Relaxed structures: Fm-3m Ni(110) on R-3m B(11-20)

4 cells of Ni(110) on 1 of B(11-20), with [1-10] along [1-10-1]; the film is strained by +4.1% and −0.2% in the plane and −2.1% along its normal. The learned potential PET-MAD placed the film on the substrate, for up to three pairs of terminations. DFT then relaxed up to 6 Å on each side of the interface, with the rest of the substrate held and the rest of the film rigid, and the same atoms of each slab alone.

The interface (B84Ni40), relaxed in r2SCAN+rVV10:
124
Lattice="5.0373 0 0 0.2787 7.0191 0 0 0 43.2" pbc="T T F"
B 0.835 3.04 7.144
B 4.486 3.967 7.138
B 4.484 2.414 7.663
B 0.832 4.593 7.666
B 0.917 1.841 8.494
B 1.855 3.441 8.459
B 3.467 3.571 8.456
B 4.403 5.17 8.49
B 1.769 0.564 9.335
B 4.357 2.305 9.337
B 0.964 4.705 9.341
B 3.55 6.45 9.338
B 0.875 2.989 9.888
B 4.447 4.022 9.881
B 3.358 1.127 9.953
B 1.964 5.889 9.95
B 0.84 0.085 10.839
B 1.862 1.534 10.838
B 3.457 5.478 10.84
B 4.479 6.931 10.842
B 3.372 1.17 11.71
B 1.945 5.848 11.707
B 0.859 2.991 11.835
B 4.457 4.028 11.835
B 1.799 0.519 12.273
B 3.517 6.5 12.273
B 4.334 2.331 12.407
B 0.982 4.688 12.407
B 0.823 1.96 13.278
B 1.828 3.439 13.278
B 3.488 3.58 13.278
B 4.494 5.06 13.278
B 4.334 2.331 14.149
B 0.982 4.688 14.149
B 1.799 0.519 14.283
B 3.517 6.5 14.283
B 0.859 2.991 14.721
B 4.457 4.028 14.721
B 3.361 1.179 14.855
B 1.955 5.84 14.855
B 0.83 0.07 15.726
B 1.836 1.55 15.726
B 3.481 5.469 15.726
B 4.487 6.949 15.726
B 3.361 1.179 16.597
B 1.955 5.84 16.597
B 0.859 2.991 16.731
B 4.457 4.028 16.731
B 1.799 0.519 17.169
B 3.517 6.5 17.169
B 4.334 2.331 17.303
B 0.982 4.688 17.303
B 0.823 1.96 18.174
B 1.828 3.439 18.174
B 3.488 3.58 18.174
B 4.494 5.06 18.174
B 4.334 2.331 19.045
B 0.982 4.688 19.045
B 1.799 0.519 19.179
B 3.517 6.5 19.179
B 0.861 2.989 19.619
B 4.455 4.03 19.619
B 3.368 1.176 19.756
B 1.948 5.843 19.755
B 0.834 0.072 20.624
B 1.848 1.534 20.617
B 3.468 5.484 20.617
B 4.482 6.946 20.625
B 3.354 1.151 21.516
B 1.961 5.867 21.516
B 0.855 2.982 21.599
B 4.461 4.036 21.598
B 1.767 0.558 22.113
B 3.549 6.46 22.113
B 4.341 2.325 22.183
B 0.974 4.694 22.184
B 0.878 1.813 23.022
B 1.831 3.418 23.012
B 3.484 3.6 23.011
B 4.436 5.205 23.022
B 4.325 2.386 23.896
B 0.986 4.631 23.897
B 0.937 2.974 24.467
B 4.375 4.042 24.467
Ni 2.611 1.691 25.179
Ni 2.697 5.323 25.18
Ni 0.097 1.359 25.287
Ni 5.212 5.657 25.287
Ni 1.394 3.523 26.38
Ni 3.913 3.49 26.379
Ni 3.684 0.033 26.586
Ni 1.623 6.982 26.587
Ni 2.573 1.809 27.672
Ni 5.106 1.757 27.683
Ni 2.732 5.205 27.671
Ni 5.236 5.256 27.683
Ni 3.763 0.003 28.93
Ni 1.383 3.512 28.892
Ni 3.921 3.501 28.892
Ni 1.54 7.01 28.93
Ni 2.58 1.764 30.097
Ni 5.1 1.754 30.103
Ni 2.723 5.249 30.097
Ni 5.24 5.26 30.103
Ni 1.392 3.507 31.332
Ni 3.911 3.507 31.332
Ni 1.532 7.016 31.332
Ni 4.05 7.016 31.332
Ni 2.582 1.752 32.532
Ni 5.101 1.752 32.532
Ni 2.721 5.261 32.532
Ni 5.24 5.261 32.532
Ni 1.392 3.507 33.732
Ni 3.911 3.507 33.732
Ni 1.532 7.016 33.732
Ni 4.05 7.016 33.732
Ni 2.582 1.752 34.932
Ni 5.101 1.752 34.932
Ni 2.721 5.261 34.932
Ni 5.24 5.261 34.932
Ni 1.392 3.507 36.133
Ni 3.911 3.507 36.133
Ni 1.532 7.016 36.133
Ni 4.05 7.016 36.133

The strained slab of Fm-3m Ni(110) alone (Ni40), relaxed in r2SCAN+rVV10:
40
Lattice="5.0373 0 0 0.2787 7.0191 0 0 0 24" pbc="T T F"
Ni 2.582 1.752 6.637
Ni 5.101 1.752 6.637
Ni 2.721 5.261 6.637
Ni 5.24 5.261 6.637
Ni 1.392 3.506 7.727
Ni 3.911 3.506 7.727
Ni 1.532 7.016 7.727
Ni 4.05 7.016 7.727
Ni 2.582 1.752 8.965
Ni 5.101 1.752 8.965
Ni 2.721 5.261 8.965
Ni 5.24 5.261 8.965
Ni 1.392 3.507 10.179
Ni 3.911 3.507 10.179
Ni 1.532 7.016 10.179
Ni 4.05 7.016 10.179
Ni 2.582 1.752 11.38
Ni 5.101 1.752 11.38
Ni 2.721 5.261 11.38
Ni 5.24 5.261 11.38
Ni 1.392 3.506 12.6
Ni 3.911 3.506 12.6
Ni 1.532 7.016 12.6
Ni 4.05 7.016 12.6
Ni 2.582 1.752 13.8
Ni 5.101 1.752 13.8
Ni 2.721 5.261 13.8
Ni 5.24 5.261 13.8
Ni 1.392 3.506 15.001
Ni 3.911 3.506 15.001
Ni 1.532 7.016 15.001
Ni 4.05 7.016 15.001
Ni 2.582 1.752 16.201
Ni 5.101 1.752 16.201
Ni 2.721 5.261 16.201
Ni 5.24 5.261 16.201
Ni 1.392 3.506 17.401
Ni 3.911 3.506 17.401
Ni 1.532 7.016 17.401
Ni 4.05 7.016 17.401
